Relaxed point defects in CdGaPS (R3m)

Each is one defect in a periodic cell, named by the atoms that it adds and removes. Nearby atoms may have rearranged, and its site needn't be the most stable one. Unless it was free, the lattice is the bulk crystal's, which may come from another functional.

One S vacancy (Cd12Ga12P12S11, charge +2), relaxed in r2SCAN+rVV10:
47
Lattice="-7.8644 2.2703 -6.6466 -1.9661 -7.9459 -6.6466 -9.8305 1.1351 6.6466" pbc="T T T"
P -9.814 -5.664 -10.676
Ga -9.859 -3.383 -10.029
S -3.849 -6.776 -7.752
S -13.847 -3.355 -7.763
S -7.792 0.054 -7.755
S -9.837 -3.391 -7.721
S -5.889 -3.399 -7.73
Cd -11.848 -4.508 -6.701
Cd -7.862 -4.543 -6.667
Cd -9.786 -1.116 -6.654
Cd -3.953 -4.528 -6.593
Cd -5.897 -1.158 -6.591
Cd -13.705 -1.1 -6.606
Cd -15.477 -4.695 -6.485
Cd -8.115 2.124 -6.457
P -11.83 -4.525 -4.153
P -15.74 -4.537 -4.052
P -7.855 -4.535 -4.131
P -3.951 -4.541 -4.099
P -17.699 -1.148 -4.052
P -13.756 -1.131 -4.112
P -9.829 -1.112 -4.138
P -5.906 -1.15 -4.097
P -11.774 2.259 -4.137
Ga -9.838 -5.682 -3.889
Ga -13.757 -5.713 -3.417
Ga -5.902 -5.709 -3.438
Ga -15.703 -2.254 -3.39
Ga -7.894 -2.255 -3.439
Ga -3.941 -2.278 -3.395
Ga -11.771 -2.248 -3.447
Ga -13.729 1.145 -3.446
Ga -9.83 1.133 -3.368
Ga -5.894 1.102 -3.384
S -7.864 -2.371 -1.117
S -11.799 -2.331 -1.125
S -3.895 -2.25 -1.09
S -9.853 1.122 -1.063
S -5.887 1.118 -1.076
S -13.817 1.166 -1.124
Cd -7.861 -0.061 -0.056
Cd -11.856 -0.034 -0.026
Cd -3.892 0.027 -0.005
Cd -9.845 -3.116 0.16
P -11.819 -0.014 2.499
P -7.867 -0.038 2.492
Ga -9.86 -1.113 3.227

One S vacancy (Cd12Ga12P12S11, charge -2), loosely relaxed in r2SCAN+rVV10:
47
Lattice="-7.8644 2.2703 -6.6466 -1.9661 -7.9459 -6.6466 -9.8305 1.1351 6.6466" pbc="T T T"
P -9.838 -5.679 -10.734
Ga -9.79 -3.413 -9.992
S -3.91 -6.794 -7.751
S -5.897 -3.399 -7.768
S -13.855 -3.504 -7.688
S -9.859 -3.329 -7.659
S -7.797 0.323 -7.668
Cd -16.42 -4.135 -7.301
Cd -7.877 -4.591 -6.688
Cd -13.785 -1.197 -6.638
Cd -9.714 -0.989 -6.623
Cd -11.807 -4.524 -6.488
P -15.754 -4.525 -4.357
P -7.805 -4.584 -4.189
P -3.902 -4.557 -4.095
P -13.726 -1.191 -4.112
P -5.906 -1.152 -4.124
P -9.808 -1.148 -4.099
P -11.786 2.242 -4.094
P -11.665 -4.642 -3.966
P -17.699 -1.084 -4.042
Ga -13.792 -5.616 -3.454
Ga -15.741 -2.312 -3.467
Ga -5.858 1.159 -3.465
Ga -5.865 -5.682 -3.374
Ga -11.764 -2.341 -3.378
Ga -7.852 -2.348 -3.416
Ga -3.922 -2.269 -3.418
Ga -13.773 1.079 -3.402
Ga -9.81 1.125 -3.366
Ga -9.575 -5.885 -3.128
S -8.015 -2.518 -1.089
S -3.94 -2.288 -1.082
S -11.75 -2.236 -1.051
S -5.896 1.058 -1.119
S -13.802 1.257 -1.086
S -9.818 1.162 -1.04
Cd -7.899 -0.197 -0.087
Cd -11.451 -6.283 0.015
Cd -13.755 -3.382 0.018
Cd -15.76 0.037 -0.022
Cd -3.884 0.005 0.038
Cd -11.853 0.064 0.022
Cd -10.038 -3.876 0.052
P -7.839 -0.083 2.418
P -11.793 0.014 2.543
Ga -9.794 -1.098 3.289

One S vacancy (Cd12Ga12P12S11, charge -1, atomic moments summing to 0.5 μB), relaxed in r2SCAN+rVV10:
47
Lattice="-7.8644 2.2703 -6.6466 -1.9661 -7.9459 -6.6466 -9.8305 1.1351 6.6466" pbc="T T T"
P -9.819 -5.669 -10.796
Ga -9.808 -3.422 -10.017
S -3.83 -6.81 -7.747
S -13.901 -3.468 -7.689
S -9.873 -3.356 -7.684
S -5.92 -3.417 -7.742
S -7.807 0.224 -7.708
Cd -16.353 -4.171 -7.085
Cd -7.912 -4.585 -6.641
Cd -11.849 -4.533 -6.554
Cd -3.934 -4.529 -6.627
Cd -13.765 -1.164 -6.614
Cd -9.742 -1.034 -6.626
P -15.742 -4.537 -4.299
P -7.847 -4.575 -4.126
P -3.919 -4.558 -4.096
P -13.746 -1.174 -4.085
P -17.704 -1.126 -4.094
P -9.81 -1.148 -4.103
P -5.909 -1.145 -4.114
P -11.789 2.257 -4.106
P -11.711 -4.595 -4.028
Ga -13.776 -5.639 -3.451
Ga -5.884 -5.68 -3.373
Ga -15.746 -2.317 -3.437
Ga -11.772 -2.307 -3.37
Ga -7.854 -2.317 -3.389
Ga -3.931 -2.273 -3.414
Ga -13.764 1.102 -3.391
Ga -9.804 1.136 -3.42
Ga -5.866 1.16 -3.447
Ga -9.713 -5.793 -3.2
S -7.98 -2.443 -1.057
S -3.934 -2.275 -1.08
S -5.875 1.082 -1.104
S -9.806 1.157 -1.085
S -13.798 1.27 -1.074
S -11.727 -2.29 -1.041
Cd -11.395 -6.435 -0.076
Cd -9.927 -3.87 -0.008
Cd -7.877 -0.113 -0.04
Cd -15.743 0.017 -0.007
Cd -11.825 0.047 -0.001
Cd -3.848 0.021 0.024
P -11.803 0.004 2.523
P -7.848 -0.048 2.481
Ga -9.818 -1.123 3.247

One S vacancy (Cd12Ga12P12S11, charge -3, atomic moments summing to 0.5 μB), relaxed in r2SCAN+rVV10:
47
Lattice="-7.8644 2.2703 -6.6466 -1.9661 -7.9459 -6.6466 -9.8305 1.1351 6.6466" pbc="T T T"
P -9.831 -5.685 -10.703
Ga -9.782 -3.408 -10.01
S -5.871 -3.396 -7.767
S -3.862 -6.848 -7.698
S -13.904 -3.505 -7.724
S -9.873 -3.333 -7.674
S -7.818 0.287 -7.668
Cd -16.467 -4.192 -7.24
Cd -7.872 -4.577 -6.715
Cd -13.816 -1.217 -6.649
Cd -9.736 -1.001 -6.63
Cd -11.873 -4.503 -6.517
P -15.708 -4.544 -4.311
P -7.815 -4.566 -4.219
P -3.894 -4.551 -4.108
P -13.72 -1.175 -4.128
P -17.678 -1.094 -4.067
P -9.805 -1.143 -4.106
P -5.898 -1.144 -4.123
P -11.784 2.251 -4.094
P -11.676 -4.625 -4.009
Ga -15.719 -2.317 -3.467
Ga -5.878 -5.657 -3.403
Ga -13.772 -5.605 -3.404
Ga -11.766 -2.332 -3.398
Ga -7.841 -2.343 -3.429
Ga -3.913 -2.267 -3.425
Ga -13.781 1.095 -3.411
Ga -9.813 1.129 -3.361
Ga -5.837 1.166 -3.448
Ga -9.613 -5.799 -3.073
S -8.03 -2.505 -1.1
S -3.964 -2.299 -1.085
S -11.759 -2.208 -1.077
S -5.891 1.048 -1.099
S -13.794 1.245 -1.096
S -9.813 1.16 -1.035
Cd -7.9 -0.199 -0.053
Cd -10.068 -3.894 0.003
Cd -13.72 -3.41 0.002
Cd -15.754 0.048 -0.023
Cd -3.871 -0.009 0.041
Cd -11.858 0.069 0.029
Cd -11.383 -6.33 0.065
P -7.85 -0.043 2.444
P -11.783 0.019 2.553
Ga -9.785 -1.115 3.283

One P vacancy (Cd12Ga12P11S12, charge +3), relaxed in r2SCAN+rVV10:
47
Lattice="-7.8644 2.2703 -6.6466 -1.9661 -7.9459 -6.6466 -9.8305 1.1351 6.6466" pbc="T T T"
Ga -9.816 -2.832 -9.871
S -4.068 -6.734 -7.75
S -9.823 -3.492 -7.752
S -13.776 -3.388 -7.716
S -5.852 -3.373 -7.714
S -7.87 -0.146 -7.75
Cd -15.725 -4.58 -6.648
Cd -11.861 -4.529 -6.614
Cd -7.777 -4.49 -6.614
Cd -9.903 -1.185 -6.636
Cd -13.759 -1.132 -6.612
P -11.775 -4.565 -4.118
P -15.685 -4.49 -4.148
P -7.833 -4.523 -4.123
P -3.973 -4.53 -4.133
P -9.842 -1.226 -4.142
P -5.91 -1.171 -4.134
P -17.63 -1.125 -4.149
P -13.768 -1.135 -4.119
P -11.879 2.305 -4.141
Ga -13.742 -5.669 -3.441
Ga -9.782 -5.648 -3.436
Ga -11.844 -2.317 -3.415
Ga -3.921 -2.262 -3.424
Ga -13.828 1.122 -3.412
Ga -5.911 -5.667 -3.343
Ga -7.861 -2.285 -3.347
Ga -15.691 -2.249 -3.345
Ga -10.346 0.836 -3.267
Ga -5.4 0.867 -3.227
S -9.769 -5.64 -1.103
S -7.857 -2.291 -1.073
S -3.938 -2.275 -1.115
S -11.77 -2.224 -1.112
S -13.707 1.136 -1.109
S -9.769 1.169 -1.143
S -5.968 1.185 -1.104
Cd -9.863 -3.381 -0.003
Cd -13.692 -3.342 0.012
Cd -7.884 -0.063 0.032
Cd -15.643 0.039 0.012
Cd -11.748 0.027 0.032
Cd -4.009 -0.042 0.011
P -11.792 0.001 2.532
P -7.877 0.03 2.528
Ga -9.813 -1.124 3.206
Cd -9.883 1.112 5.906

One P vacancy (Cd12Ga12P11S12, charge -3), relaxed in r2SCAN+rVV10:
47
Lattice="-7.8644 2.2703 -6.6466 -1.9661 -7.9459 -6.6466 -9.8305 1.1351 6.6466" pbc="T T T"
Cd -9.552 -5.508 -12.665
Ga -10.072 -3.844 -10.451
S -9.852 -3.412 -7.897
S -13.751 -3.405 -7.783
S -5.933 -3.423 -7.79
S -3.778 -6.891 -7.662
S -7.855 0.179 -7.659
Cd -7.96 -4.595 -6.722
Cd -3.981 -4.577 -6.671
Cd -5.954 -1.155 -6.671
Cd -15.701 -4.532 -6.608
Cd -11.738 -4.491 -6.621
Cd -9.77 -1.182 -6.649
P -7.91 -4.564 -4.188
P -3.986 -4.51 -4.161
P -5.898 -1.195 -4.159
P -15.823 -4.601 -4.096
P -11.824 -4.497 -4.1
P -17.798 -1.186 -4.094
P -13.766 -1.137 -4.123
P -9.786 -1.003 -4.114
P -11.66 2.243 -4.116
Ga -6.396 1.147 -3.802
Ga -5.926 -5.688 -3.501
Ga -15.789 -2.302 -3.481
Ga -7.887 -2.284 -3.496
Ga -9.86 -5.69 -3.424
Ga -3.961 -2.287 -3.399
Ga -11.731 -2.203 -3.429
Ga -13.673 1.159 -3.433
Ga -13.81 -5.65 -3.338
Ga -9.266 1.463 -3.265
S -5.915 1.12 -1.252
S -9.8 -5.66 -1.115
S -11.801 -2.26 -1.091
S -7.858 -2.257 -1.132
S -3.92 -2.263 -1.071
S -13.753 1.123 -1.094
S -9.856 1.12 -0.929
Cd -9.806 -3.388 0.039
Cd -5.905 -3.408 0
Cd -7.793 0.031 0.028
Cd -3.944 0.075 -0.003
Cd -11.835 -0.024 0.106
P -7.843 -0.042 2.549
P -11.802 -0.003 2.605
Ga -9.832 -1.188 3.312

One P vacancy (Cd12Ga12P11S12, charge -1), loosely relaxed in r2SCAN+rVV10:
47
Lattice="-7.8644 2.2703 -6.6466 -1.9661 -7.9459 -6.6466 -9.8305 1.1351 6.6466" pbc="T T T"
Cd -9.693 -5.588 -12.072
Ga -9.937 -3.484 -10.377
S -9.835 -3.46 -7.928
S -13.756 -3.407 -7.768
S -5.918 -3.411 -7.765
S -3.7 -6.916 -7.627
S -7.847 0.261 -7.624
Cd -9.734 -1.179 -6.804
Cd -7.925 -4.576 -6.677
Cd -15.75 -4.511 -6.638
Cd -11.747 -4.484 -6.64
P -3.983 -4.449 -4.186
P -9.802 -1.193 -4.228
P -5.847 -1.221 -4.186
P -11.827 2.324 -4.226
P -15.698 -4.567 -4.118
P -7.905 -4.565 -4.127
P -11.784 -4.548 -4.111
P -17.702 -1.089 -4.115
P -13.767 -1.137 -4.135
Ga -6.028 1.085 -3.719
Ga -7.803 -2.288 -3.451
Ga -5.883 -5.613 -3.445
Ga -15.769 -2.292 -3.441
Ga -11.804 -2.28 -3.424
Ga -3.921 -2.26 -3.421
Ga -10.09 0.981 -3.426
Ga -13.771 1.133 -3.421
Ga -13.752 -5.677 -3.303
Ga -9.846 -5.685 -3.284
S -5.941 1.154 -1.272
S -9.77 1.168 -1.18
S -7.863 -2.264 -1.126
S -3.913 -2.263 -1.096
S -11.775 -2.237 -1.112
S -13.723 1.139 -1.11
S -9.981 -5.759 -0.946
Cd -3.912 0.097 -0.152
Cd -13.779 -3.454 -0.057
Cd -15.784 0.02 -0.057
Cd -9.816 -3.433 0.009
Cd -5.89 -3.399 -0.009
Cd -11.757 0.023 0.032
Cd -7.79 0.014 0.009
P -11.767 0.017 2.549
P -7.861 0.016 2.537
Ga -9.823 -1.118 3.345

One P vacancy (Cd12Ga12P11S12, charge -2, atomic moments summing to 0.5 μB), loosely relaxed in r2SCAN+rVV10:
47
Lattice="-7.8644 2.2703 -6.6466 -1.9661 -7.9459 -6.6466 -9.8305 1.1351 6.6466" pbc="T T T"
Cd -9.796 -5.657 -11.794
Ga -9.878 -3.446 -10.345
S -9.836 -3.449 -7.909
S -13.756 -3.414 -7.771
S -5.908 -3.412 -7.755
S -3.703 -6.948 -7.621
S -7.868 0.266 -7.626
Cd -9.745 -1.176 -6.765
Cd -7.924 -4.578 -6.673
Cd -3.943 -4.623 -6.698
Cd -11.754 -4.546 -6.654
Cd -5.978 -1.104 -6.698
Cd -15.769 -4.507 -6.643
P -3.973 -4.477 -4.179
P -9.846 -1.204 -4.215
P -5.863 -1.201 -4.179
P -11.876 2.295 -4.217
P -15.64 -4.563 -4.117
P -11.777 -4.568 -4.115
P -7.886 -4.55 -4.128
P -17.669 -1.056 -4.115
P -13.768 -1.138 -4.135
Ga -5.951 1.119 -3.713
Ga -9.871 1.123 -3.634
Ga -5.887 -5.656 -3.464
Ga -7.843 -2.264 -3.459
Ga -15.752 -2.288 -3.437
Ga -11.799 -2.292 -3.433
Ga -3.943 -2.277 -3.438
Ga -13.79 1.143 -3.434
Ga -13.72 -5.695 -3.293
Ga -9.824 -5.671 -3.285
S -5.939 1.153 -1.271
S -9.793 1.163 -1.245
S -11.787 -2.256 -1.11
S -7.87 -2.257 -1.12
S -3.916 -2.261 -1.109
S -13.746 1.134 -1.111
S -9.999 -5.774 -0.963
Cd -3.928 0.095 -0.121
Cd -9.821 -3.46 0.005
Cd -5.892 -3.4 -0.015
Cd -11.736 0.036 -0.008
Cd -7.85 0.049 -0.013
P -11.785 0.007 2.53
P -7.884 0.032 2.527
Ga -9.827 -1.093 3.348

One P vacancy (Cd12Ga12P11S12, charge -4, atomic moments summing to 0.6 μB), relaxed in r2SCAN+rVV10:
47
Lattice="-7.8644 2.2703 -6.6466 -1.9661 -7.9459 -6.6466 -9.8305 1.1351 6.6466" pbc="T T T"
Cd -9.715 -5.609 -12.746
Ga -9.928 -4.038 -10.387
S -13.756 -3.405 -7.766
S -9.83 -3.386 -7.808
S -5.899 -3.406 -7.778
S -3.829 -6.873 -7.72
S -7.865 0.121 -7.722
Cd -7.928 -4.575 -6.686
Cd -3.977 -4.598 -6.621
Cd -15.736 -4.52 -6.613
Cd -11.735 -4.509 -6.631
Cd -9.783 -1.159 -6.616
Cd -5.969 -1.145 -6.622
P -7.862 -4.537 -4.156
P -15.811 -4.569 -4.109
P -3.883 -4.588 -4.115
P -11.814 -4.527 -4.111
P -17.762 -1.191 -4.11
P -13.743 -1.124 -4.12
P -5.914 -1.065 -4.116
P -9.807 -1.029 -4.094
P -11.695 2.239 -4.094
Ga -6.493 1.37 -3.733
Ga -5.877 -5.685 -3.492
Ga -15.752 -2.282 -3.487
Ga -7.862 -2.244 -3.491
Ga -13.822 -5.656 -3.387
Ga -9.825 -5.669 -3.423
Ga -4.01 -2.315 -3.45
Ga -11.734 -2.238 -3.428
Ga -13.702 1.172 -3.428
Ga -9.289 1.449 -3.409
S -5.881 1.128 -1.16
S -9.842 -5.682 -1.123
S -11.809 -2.275 -1.088
S -7.862 -2.258 -1.118
S -3.919 -2.263 -1.091
S -13.77 1.126 -1.087
S -9.844 1.129 -0.995
Cd -9.814 -3.422 0.032
Cd -5.89 -3.398 0.001
Cd -7.808 0.045 0.019
Cd -3.93 0.052 0.032
Cd -11.808 -0.009 0.067
P -7.859 -0.017 2.539
P -11.823 -0.016 2.569
Ga -9.84 -1.195 3.257

One Ga vacancy (Cd12Ga11P12S12, charge -3), loosely relaxed in r2SCAN+rVV10:
47
Lattice="-7.8644 2.2703 -6.6466 -1.9661 -7.9459 -6.6466 -9.8305 1.1351 6.6466" pbc="T T T"
P -9.853 -5.691 -10.772
Ga -9.814 -3.418 -10.044
S -13.732 -3.43 -7.759
S -5.89 -3.401 -7.754
S -7.886 0.009 -7.751
S -3.929 -6.838 -7.747
S -9.827 -3.443 -7.727
Cd -15.817 -4.468 -6.655
Cd -13.812 -1.167 -6.641
Cd -9.832 -1.156 -6.633
Cd -11.828 -4.553 -6.504
Cd -7.832 -4.528 -6.514
P -15.728 -4.552 -4.124
P -3.907 -4.548 -4.132
P -9.834 -1.174 -4.122
P -17.696 -1.137 -4.123
P -13.75 -1.129 -4.124
P -5.887 -1.118 -4.131
P -11.824 2.279 -4.121
P -11.632 -4.692 -4.03
P -7.973 -4.609 -4.044
Ga -13.691 -5.626 -3.47
Ga -5.95 -5.606 -3.469
Ga -11.814 -2.412 -3.48
Ga -7.827 -2.358 -3.466
Ga -13.887 1.189 -3.475
Ga -15.715 -2.27 -3.445
Ga -3.915 -2.266 -3.441
Ga -9.87 1.105 -3.427
Ga -5.9 1.147 -3.4
S -9.818 -5.674 -1.207
S -11.771 -2.274 -1.11
S -3.945 -2.28 -1.105
S -7.87 -2.242 -1.111
S -9.814 1.141 -1.108
S -5.926 1.149 -1.083
S -13.748 1.155 -1.107
Cd -11.678 -6.747 -0.008
Cd -9.817 -3.527 -0.01
Cd -13.736 -3.419 -0.009
Cd -15.725 0.03 -0.008
Cd -11.792 -0.002 -0.002
Cd -3.947 0.005 0.014
Cd -7.889 -0.033 0.141
P -11.791 -0.001 2.519
P -7.908 0.212 2.613
Ga -9.746 -1.104 3.175

One Ga vacancy (Cd12Ga11P12S12, charge -2, atomic moments summing to 0.5 μB), relaxed in r2SCAN+rVV10:
47
Lattice="-7.8644 2.2703 -6.6466 -1.9661 -7.9459 -6.6466 -9.8305 1.1351 6.6466" pbc="T T T"
P -9.854 -5.695 -10.792
Ga -9.823 -3.425 -10.057
S -3.908 -6.834 -7.745
S -13.752 -3.44 -7.737
S -9.874 -3.416 -7.74
S -5.908 -3.416 -7.749
S -7.87 0.026 -7.747
Cd -7.9 -4.566 -6.654
Cd -15.838 -4.494 -6.633
Cd -13.807 -1.164 -6.631
Cd -9.817 -1.133 -6.634
Cd -11.837 -4.558 -6.499
P -7.794 -4.505 -4.155
P -15.714 -4.571 -4.109
P -3.934 -4.551 -4.129
P -9.877 -1.162 -4.118
P -17.708 -1.113 -4.109
P -13.765 -1.142 -4.112
P -5.904 -1.138 -4.131
P -11.84 2.237 -4.118
P -11.623 -4.656 -4.039
Ga -13.669 -5.628 -3.454
Ga -11.847 -2.406 -3.463
Ga -13.902 1.15 -3.464
Ga -5.908 -5.71 -3.399
Ga -15.739 -2.283 -3.445
Ga -7.893 -2.267 -3.403
Ga -3.922 -2.269 -3.43
Ga -9.862 1.114 -3.419
Ga -5.908 1.142 -3.409
S -9.764 -5.641 -1.241
S -11.778 -2.265 -1.105
S -7.885 -2.25 -1.093
S -3.949 -2.285 -1.103
S -13.745 1.142 -1.106
S -9.802 1.148 -1.106
S -5.925 1.096 -1.093
Cd -11.635 -6.722 -0.036
Cd -9.84 -3.529 0.013
Cd -13.739 -3.415 -0.014
Cd -15.722 0.02 -0.015
Cd -11.781 0.006 0.005
Cd -3.918 0.002 0.013
Cd -7.896 -0.033 0.146
P -11.782 0.005 2.53
P -7.873 0.201 2.606
Ga -9.74 -1.082 3.191

One interstitial S atom (Cd12Ga12P12S13, charge -2), relaxed in r2SCAN+rVV10:
49
Lattice="-7.8644 2.2703 -6.6466 -1.9661 -7.9459 -6.6466 -9.8305 1.1351 6.6466" pbc="T T T"
Cd -9.813 -5.668 -13.256
P -9.79 -5.656 -10.753
Ga -9.847 -3.423 -9.974
S -6.023 -3.476 -7.892
S -3.896 -6.787 -7.721
S -9.797 -3.43 -7.66
S -7.823 0.015 -7.72
S -13.826 -3.425 -7.64
Cd -11.816 -4.558 -6.666
Cd -9.829 -1.11 -6.679
Cd -15.798 -4.623 -6.602
Cd -3.97 -4.59 -6.598
Cd -5.946 -1.141 -6.603
Cd -7.816 -4.515 -6.517
P -11.764 -4.525 -4.174
P -13.804 -1.159 -4.162
P -9.832 -1.122 -4.181
P -11.782 2.258 -4.18
P -15.736 -4.606 -4.114
P -17.759 -1.104 -4.116
P -3.973 -4.702 -3.95
P -7.844 -4.532 -4.024
P -6.061 -1.093 -3.956
Ga -3.939 -2.272 -3.598
Ga -15.809 -2.312 -3.497
Ga -11.782 -2.26 -3.516
Ga -13.742 1.141 -3.515
Ga -9.808 1.144 -3.501
Ga -9.821 -5.671 -3.426
Ga -13.686 -5.632 -3.387
Ga -5.912 -5.756 -3.298
Ga -7.941 -2.247 -3.298
Ga -5.918 1.124 -3.326
S -11.703 -2.313 -1.284
S -13.744 1.239 -1.28
S -9.785 1.161 -1.188
S -9.837 -5.681 -1.105
S -3.906 -2.258 -1.139
S -7.913 -2.313 -0.993
S -5.9 1.172 -1.013
Cd -9.939 -3.423 0.04
Cd -5.841 -3.371 -0.007
Cd -7.89 -0.006 -0.016
Cd -3.907 -0.016 -0.033
Cd -11.7 0.051 -0.025
S -13.718 -1.117 0.782
P -7.832 0.019 2.475
P -11.636 0.097 2.634
Ga -9.759 -1.084 3.26

One interstitial P atom (Cd12Ga12P13S12, charge +1), relaxed in r2SCAN+rVV10:
49
Lattice="-7.8644 2.2703 -6.6466 -1.9661 -7.9459 -6.6466 -9.8305 1.1351 6.6466" pbc="T T T"
P -9.774 -5.737 -10.759
Ga -9.782 -3.477 -9.974
S -3.868 -6.857 -7.752
S -5.84 -3.523 -7.825
S -13.796 -3.401 -7.783
S -9.82 -3.484 -7.671
S -7.791 -0.018 -7.696
Cd -7.802 -4.666 -6.786
Cd -15.706 -4.597 -6.651
Cd -3.933 -4.62 -6.603
Cd -11.871 -4.477 -6.59
Cd -9.729 -1.211 -6.616
P -7.692 -4.595 -4.268
P -5.553 -1.253 -4.345
P -13.851 -1.123 -4.255
P -15.686 -4.636 -4.151
P -11.754 2.217 -4.184
P -3.838 -4.622 -4.112
P -11.774 -4.5 -4.098
P -10.053 -1.07 -4.104
P -17.699 -1.155 -3.981
Ga -15.727 -2.344 -3.492
Ga -3.627 -2.333 -3.454
Ga -5.852 1.012 -3.469
Ga -5.805 -5.795 -3.44
Ga -13.692 -5.694 -3.41
Ga -11.988 -2.251 -3.419
Ga -13.7 1.109 -3.444
Ga -9.815 1.198 -3.409
Ga -9.774 -5.542 -3.34
P -6.595 -2.883 -3.299
Ga -8.503 -1.894 -2.718
S -5.852 0.961 -1.154
S -3.834 -2.357 -1.13
S -11.89 -2.248 -1.116
S -13.651 1.109 -1.142
S -9.819 1.22 -1.106
S -9.775 -5.615 -1.046
S -8.24 -2.094 -0.523
Cd -6.002 -3.323 -0.197
Cd -15.617 -0.105 -0.194
Cd -3.845 -0.095 -0.036
Cd -11.709 -0.015 0.023
Cd -17.638 3.39 0.027
Cd -10.185 -3.514 0.232
Cd -7.876 0.304 0.192
P -11.581 -0.001 2.517
P -7.746 0.109 2.646
Ga -9.674 -1.119 3.282

One interstitial P atom (Cd12Ga12P13S12, charge +3), loosely relaxed in r2SCAN+rVV10:
49
Lattice="-7.8644 2.2703 -6.6466 -1.9661 -7.9459 -6.6466 -9.8305 1.1351 6.6466" pbc="T T T"
P -9.815 -5.694 -10.707
Ga -9.821 -3.347 -10.016
S -5.88 -3.478 -7.753
S -13.705 -3.424 -7.783
S -4.022 -6.824 -7.732
S -9.843 -3.39 -7.736
S -7.839 -0.092 -7.667
Cd -15.689 -4.525 -6.72
Cd -9.909 -1.116 -6.686
Cd -11.774 -4.494 -6.585
Cd -7.887 -4.397 -6.56
Cd -13.776 -1.185 -6.635
P -3.906 -4.539 -4.152
P -15.547 -4.443 -4.212
P -9.889 -1.157 -4.191
P -5.834 -1.159 -4.219
P -11.771 -4.551 -4.096
P -7.879 -4.482 -4.071
P -17.686 -1.127 -4.1
P -13.772 -1.104 -4.13
Ga -10.191 1.123 -3.763
Ga -5.593 1.128 -3.769
Ga -3.886 -2.279 -3.451
Ga -7.855 -2.181 -3.453
Ga -13.696 -5.694 -3.403
Ga -5.882 -5.565 -3.421
Ga -11.841 -2.277 -3.432
Ga -15.719 -2.218 -3.399
Ga -13.778 1.12 -3.371
Ga -9.82 -5.599 -3.322
P -7.882 0.7 -2.407
S -9.681 1.188 -1.277
S -6.139 1.272 -1.253
S -11.747 -2.294 -1.129
S -7.858 -2.252 -1.113
S -3.993 -2.266 -1.147
S -13.587 1.124 -1.08
S -9.861 -5.671 -1.005
Cd -0.076 -0.068 -0.101
Cd -15.598 -0.05 -0.09
Cd -4.074 -0.025 -0.113
Cd -13.709 -3.407 -0.003
Cd -9.815 -3.402 0.051
Cd -11.748 -0.125 0.071
Cd -7.915 -0.286 0.378
P -4.14 0.155 2.391
P -11.752 -0.001 2.55
P -7.889 0.037 2.763
Ga -9.852 -1.159 3.33

One interstitial P atom (Cd12Ga12P13S12, charge -1), loosely relaxed in r2SCAN+rVV10:
49
Lattice="-7.8644 2.2703 -6.6466 -1.9661 -7.9459 -6.6466 -9.8305 1.1351 6.6466" pbc="T T T"
P -11.156 -5.573 -11.291
P -9.038 -5.227 -10.994
Ga -9.59 -3.211 -9.996
S -3.944 -6.775 -7.873
S -7.847 -0.111 -7.77
S -13.77 -3.406 -7.721
S -9.781 -3.379 -7.702
S -5.844 -3.442 -7.735
Cd -11.787 -4.544 -6.698
Cd -7.827 -4.573 -6.649
Cd -3.911 -4.627 -6.555
Cd -15.786 -4.533 -6.637
Cd -5.907 -1.205 -6.563
Cd -13.734 -1.14 -6.592
Cd -9.842 -1.101 -6.54
P -11.736 -4.583 -4.189
P -15.604 -4.515 -4.148
P -7.741 -4.517 -4.138
P -13.74 -1.152 -4.087
P -5.908 -1.118 -4.067
P -17.53 -0.937 -4.115
P -3.846 -4.58 -4.05
P -9.891 -1.289 -4.047
P -12.08 2.204 -4.005
Ga -13.692 -5.66 -3.495
Ga -9.715 -5.603 -3.475
Ga -5.823 -5.755 -3.39
Ga -11.834 -2.384 -3.378
Ga -15.676 -2.264 -3.413
Ga -7.84 -2.275 -3.374
Ga -3.943 -2.302 -3.377
Ga -13.976 1.101 -3.358
Ga -10.191 0.901 -3.322
Ga -5.726 1.144 -3.343
S -9.811 -5.644 -1.183
S -11.81 -2.319 -1.064
S -7.853 -2.312 -1.064
S -3.918 -2.254 -1.051
S -9.838 1.084 -1.06
S -13.82 1.114 -1.043
S -5.805 1.076 -1.036
Cd -11.829 -0.038 0.027
Cd -7.826 -0.032 0.001
Cd -9.843 -3.449 0.056
Cd -3.777 -0.023 0.16
P -11.849 0 2.528
P -7.922 0.086 2.508
Ga -9.841 -1.004 3.22
Cd -9.849 1.048 6.426

One interstitial P atom (Cd12Ga12P13S12, charge -3), loosely relaxed in r2SCAN+rVV10:
49
Lattice="-7.8644 2.2703 -6.6466 -1.9661 -7.9459 -6.6466 -9.8305 1.1351 6.6466" pbc="T T T"
P -9.741 -5.734 -10.822
Ga -9.811 -3.497 -10.067
S -3.846 -6.649 -7.77
S -13.825 -3.538 -7.75
S -9.794 -3.423 -7.743
S -5.945 -3.363 -7.608
S -7.643 -0.126 -7.628
Cd -7.894 2.155 -6.708
Cd -15.736 -4.757 -6.553
Cd -7.88 -4.618 -6.603
Cd -11.79 -4.522 -6.628
Cd -3.917 -4.446 -6.563
Cd -9.659 -1.124 -6.612
Cd -14.081 -1.378 -6.435
P -17.813 -1.152 -4.16
P -11.764 2.174 -4.224
P -3.98 -4.7 -4.058
P -7.855 -4.589 -4.098
P -11.695 -4.463 -4.12
P -15.809 -4.234 -4.06
P -9.83 -1.157 -4.096
P -13.836 -1.142 -3.987
P -5.83 -1.254 -3.922
Ga -13.791 -5.3 -3.512
Ga -9.757 1.135 -3.496
Ga -9.781 -5.751 -3.438
Ga -5.937 -5.828 -3.444
Ga -7.875 -2.301 -3.367
Ga -11.801 -2.226 -3.383
Ga -5.763 1.094 -3.41
Ga -13.731 1.162 -3.374
Ga -15.882 -2.081 -3.264
Ga -4.031 -2.61 -3.013
P -2.078 -1.46 -2.923
S -9.621 1.226 -1.21
S -9.774 -5.821 -1.128
S -11.774 -2.266 -1.089
S -13.535 0.981 -1.1
S -5.768 1.078 -1.084
S -7.955 -2.336 -1.038
S -4.143 -2.604 -0.683
Cd -3.74 -0.149 -0.152
Cd -9.912 -3.604 0.001
Cd -7.767 -0.034 0.025
Cd -11.263 -0.094 0.199
Cd -15.535 0.039 0.218
P -12.714 0.829 2.073
Ga -10.082 -1.011 2.385
P -7.815 -0.041 2.523
